Relaxed structures: I4/mmm In(110) on P42/mnm MgSb2O6(100)

4 cells of In(110) on 1 of MgSb2O6(100), with [001] along [010]; the film is strained by −1.1% and −1.5% in the plane and +3.1% along its normal. The learned potential PET-MAD placed the film on the substrate, for up to three pairs of terminations. DFT then relaxed up to 6 Å on each side of the interface, with the rest of the substrate held and the rest of the film rigid, and the same atoms of each slab alone.

The interface (In20Mg8O48Sb16), relaxed in r2SCAN+rVV10:
92
Lattice="4.6503 0 0 0 9.2538 0 0 0 43.2" pbc="T T F"
O 2.917 2.961 6.791
O 2.921 6.292 6.791
O 3.145 0 6.921
Mg 2.368 4.627 7.764
Sb 2.409 1.557 7.899
Sb 2.41 7.695 7.899
O 1.311 0 8.624
O 1.269 3.017 8.736
O 1.268 6.237 8.735
O 3.696 4.627 9.341
O 3.679 1.556 9.375
O 3.677 7.698 9.376
Sb 4.636 3.082 10.226
Sb 4.635 6.173 10.226
Mg 0.024 0 10.254
O 0.942 1.589 11.137
O 0.886 4.628 11.104
O 0.942 7.665 11.137
O 3.221 0.001 11.691
O 3.256 3.043 11.654
O 3.256 6.211 11.655
Sb 2.325 1.55 12.57
Mg 2.325 4.627 12.57
Sb 2.325 7.703 12.57
O 1.437 0 13.458
O 1.404 3.041 13.491
O 1.404 6.212 13.491
O 3.729 1.585 13.974
O 3.762 4.627 14.007
O 3.729 7.668 13.974
Mg 0 0 14.895
Sb 0 3.076 14.895
Sb 0 6.177 14.895
O 0.921 1.585 15.816
O 0.888 4.627 15.783
O 0.921 7.668 15.816
O 3.213 0 16.332
O 3.246 3.041 16.299
O 3.246 6.212 16.299
Sb 2.325 1.55 17.22
Mg 2.325 4.627 17.22
Sb 2.325 7.703 17.22
O 1.437 0 18.108
O 1.404 3.041 18.141
O 1.404 6.212 18.141
O 3.729 1.585 18.624
O 3.729 7.668 18.624
O 3.762 4.627 18.657
Mg 0 0 19.545
Sb 0 3.076 19.545
Sb 0 6.177 19.545
O 0.883 4.629 20.449
O 0.904 1.604 20.485
O 0.906 7.65 20.487
O 3.187 0.009 20.908
O 3.224 3.059 20.938
O 3.238 6.201 20.948
Sb 2.361 7.713 21.834
Sb 2.339 1.566 21.854
Mg 2.3 4.624 21.949
O 1.477 9.249 22.683
O 1.441 2.985 22.936
O 1.487 6.294 22.934
O 3.751 1.479 23.213
O 3.927 4.633 23.189
O 3.742 7.776 23.255
Mg 0.164 0.024 24.028
Sb 4.587 6.25 24.233
Sb 4.531 3.035 24.275
O 0.897 1.496 25.267
O 1.076 4.273 25.527
O 0.846 8.021 25.451
In 2.463 2.712 26.298
In 2.46 7.18 26.668
In 0.139 0.253 26.96
In 4.642 4.9 27.378
In 2.501 0.43 28.907
In 0.169 2.528 29.389
In 2.335 4.913 29.486
In 0.185 7.391 29.462
In 0.062 0.34 31.777
In 2.387 2.653 31.777
In 0.062 4.967 31.777
In 2.387 7.28 31.777
In 2.387 0.334 34.148
In 0.062 2.647 34.148
In 2.387 4.961 34.148
In 0.062 7.274 34.148
In 0.062 0.338 36.535
In 2.387 2.651 36.535
In 0.062 4.965 36.535
In 2.387 7.278 36.535

The strained slab of I4/mmm In(110) alone (In20), relaxed in r2SCAN+rVV10:
20
Lattice="4.6503 0 0 0 9.2538 0 0 0 23.04" pbc="T T F"
In 0.153 0.395 6.762
In 2.478 2.709 6.762
In 0.153 5.022 6.762
In 2.478 7.336 6.762
In 2.478 0.394 9.15
In 0.153 2.707 9.15
In 2.478 5.021 9.15
In 0.153 7.334 9.15
In 0.154 0.395 11.52
In 2.479 2.709 11.52
In 0.154 5.022 11.52
In 2.479 7.336 11.52
In 2.479 0.389 13.891
In 0.154 2.703 13.891
In 2.479 5.016 13.891
In 0.154 7.33 13.891
In 0.154 0.393 16.278
In 2.479 2.707 16.278
In 0.154 5.02 16.278
In 2.479 7.333 16.278
